Relaxed structures: CdAs2

Films of CdAs2 were cut with (001), (010) or (100) faces. Each has the bulk's composition, and bare surfaces. The in-plane lattice was held at the bulk's, and all atoms relaxed.

CdAs2 (P21/c), relaxed in r2SCAN (VASP):
{"group": "P2_1/c", "cell": {"a": 9.934, "b": 8.051, "c": 8.458, "beta": 102.36}, "sites": [["As", "4e", 0.0863, 0.7404, 0.8996], ["As", "4e", 0.2359, 0.5174, 0.4424], ["As", "4e", 0.2468, 0.5104, 0.9274], ["As", "4e", 0.3736, 0.5687, 0.715], ["Cd", "4e", 0.0726, 0.2464, 0.3896], ["Cd", "4e", 0.3922, 0.6002, 0.2264]]}

CdAs2 (P21/c), relaxed in PBEsol (Quantum ESPRESSO):
{"group": "P2_1/c", "cell": {"a": 9.874, "b": 8.021, "c": 8.423, "beta": 102.34}, "sites": [["As", "4e", 0.0847, 0.7435, 0.8987], ["As", "4e", 0.2375, 0.5149, 0.4411], ["As", "4e", 0.2458, 0.511, 0.929], ["As", "4e", 0.3751, 0.5705, 0.7161], ["Cd", "4e", 0.0736, 0.2464, 0.3903], ["Cd", "4e", 0.3922, 0.5992, 0.2255]]}

The (001) surface of CdAs2 (P21/c), 8.2 Å film, relaxed in r2SCAN (VASP):
24
Lattice="9.9352 0 0 0 8.052 0 0 0 20.2553" pbc="T T F"
As 3.319 4.484 6.722
As 1.844 6.486 6.744
Cd 2.125 2.32 7.529
As 3.157 7.989 8.102
As 7.256 0.218 8.151
Cd 6.226 2.55 8.382
Cd 0.289 5.839 8.683
As 4.436 4.366 8.865
As 8.365 4.021 9.145
Cd 5.372 6.826 9.114
As 0.16 2.373 9.28
As 9.164 0.176 9.629
As 2.586 7.876 10.626
As 1.655 5.679 10.975
Cd 6.378 1.226 11.141
As 3.385 4.031 11.11
As 7.314 3.686 11.39
Cd 1.526 2.214 11.572
Cd 5.524 5.502 11.873
As 4.494 7.834 12.104
As 8.594 0.063 12.154
Cd 9.625 5.732 12.726
As 9.906 1.566 13.511
As 8.432 3.568 13.533

The (001) surface of CdAs2 (P21/c), 8.2 Å film, relaxed in PBEsol (Quantum ESPRESSO):
24
Lattice="9.874 0 0 0 8.0215 0 0 0 20.2553" pbc="T T F"
As 3.352 4.511 6.741
As 1.856 6.503 6.751
Cd 2.204 2.354 7.585
As 7.21 0.205 8.157
As 3.146 7.981 8.181
Cd 6.195 2.543 8.362
Cd 0.32 5.788 8.66
As 4.449 4.378 8.904
As 8.306 4.027 9.118
Cd 5.335 6.847 9.242
As 0.199 2.404 9.278
As 9.179 0.171 9.59
As 2.499 7.85 10.665
Cd 6.343 1.175 11.014
As 1.605 5.617 10.977
As 3.372 3.995 11.138
As 7.229 3.644 11.351
Cd 1.484 2.234 11.596
Cd 5.483 5.478 11.893
As 8.532 0.04 12.075
As 4.467 7.817 12.098
Cd 9.473 5.668 12.67
As 9.822 1.519 13.505
As 8.326 3.511 13.514

The (010) surface of CdAs2 (P21/c), 8.0 Å film, relaxed in r2SCAN (VASP):
24
Lattice="8.4569 -0.0018 0 -2.1242 9.7054 0 0 0 20.8428" pbc="T T F"
As -0.763 7.342 6.208
As 2.89 7.495 6.327
As 1.112 5.879 6.798
Cd 5.278 6.487 6.96
As -1.057 8.779 8.158
As 3.115 8.805 8.395
Cd 7.435 0.412 8.903
Cd 3.09 0.447 8.968
Cd 1.036 5.745 9.422
As 5.316 6.016 9.713
As -1.124 7.329 10.167
As 3.25 7.205 10.262
As 3.082 2.499 10.581
As 7.457 2.375 10.676
As 1.016 3.687 11.129
Cd 5.297 3.958 11.421
Cd -1.102 9.291 11.94
Cd 3.243 9.256 11.875
As 3.217 0.899 12.447
As 7.389 0.925 12.685
Cd 1.055 3.217 13.883
As 5.22 3.825 14.044
As 3.443 2.209 14.516
As 7.096 2.361 14.635

The (010) surface of CdAs2 (P21/c), 8.0 Å film, relaxed in PBEsol (Quantum ESPRESSO):
24
Lattice="8.4235 0.0014 0 -2.1121 9.6455 0 0 0 20.8428" pbc="T T F"
As -0.734 7.3 6.22
As 2.872 7.415 6.304
As 1.11 5.803 6.845
Cd 5.271 6.474 6.961
As -1.002 8.732 8.181
As 3.156 8.753 8.357
Cd 7.449 0.395 8.944
Cd 3.141 0.407 9.046
Cd 1.054 5.711 9.461
As 5.309 5.967 9.682
As 3.244 7.166 10.234
As -1.091 7.27 10.176
As 3.067 2.481 10.608
As 7.402 2.377 10.667
As 1.002 3.68 11.161
Cd 5.257 3.936 11.382
Cd 3.17 9.24 11.797
Cd -1.137 9.252 11.899
As 3.155 0.894 12.486
As 7.314 0.915 12.662
Cd 1.041 3.173 13.882
As 5.201 3.844 13.998
As 3.439 2.232 14.539
As 7.045 2.347 14.623

The (100) surface of CdAs2 (P21/c), 9.6 Å film, relaxed in r2SCAN (VASP):
24
Lattice="8.052 0 0 0 8.4569 0 0 0 20.558" pbc="T T F"
As 7.653 3.103 6.461
As 4.425 7.331 6.461
Cd 5.035 3.184 6.88
Cd 7.043 7.412 6.88
As 4.06 0.882 7.828
As 8.018 5.11 7.828
As 7.899 1.214 8.01
As 4.179 5.443 8.01
As 5.899 1.134 9.432
As 6.179 5.363 9.432
Cd 2.043 0.978 9.568
Cd 1.983 5.206 9.568
Cd 6.01 3.266 10.99
Cd 6.069 7.495 10.99
As 2.153 3.11 11.126
As 1.873 7.339 11.126
As 0.153 3.03 12.548
As 3.873 7.258 12.548
As 3.992 3.362 12.73
As 0.034 7.591 12.73
Cd 3.017 1.061 13.678
Cd 1.009 5.289 13.678
As 0.399 1.142 14.097
As 3.627 5.37 14.097

The (100) surface of CdAs2 (P21/c), 9.6 Å film, relaxed in PBEsol (Quantum ESPRESSO):
24
Lattice="8.0215 0 0 0 8.4235 0 0 0 20.558" pbc="T T F"
As 7.617 3.072 6.469
As 4.416 7.284 6.469
Cd 5.027 3.166 6.932
Cd 7.006 7.378 6.932
As 4.02 0.875 7.825
As 8.012 5.087 7.825
As 7.863 1.2 8.043
As 4.169 5.412 8.043
As 5.846 1.172 9.452
As 6.186 5.383 9.452
Cd 2.029 0.927 9.568
Cd 1.981 5.139 9.568
Cd 5.992 3.301 10.99
Cd 6.04 7.512 10.99
As 2.175 3.056 11.106
As 1.835 7.268 11.106
As 0.158 3.028 12.515
As 3.853 7.239 12.515
As 4.002 3.352 12.733
As 0.009 7.564 12.733
Cd 2.995 1.061 13.626
Cd 1.016 5.273 13.626
As 0.405 1.156 14.089
As 3.606 5.367 14.089
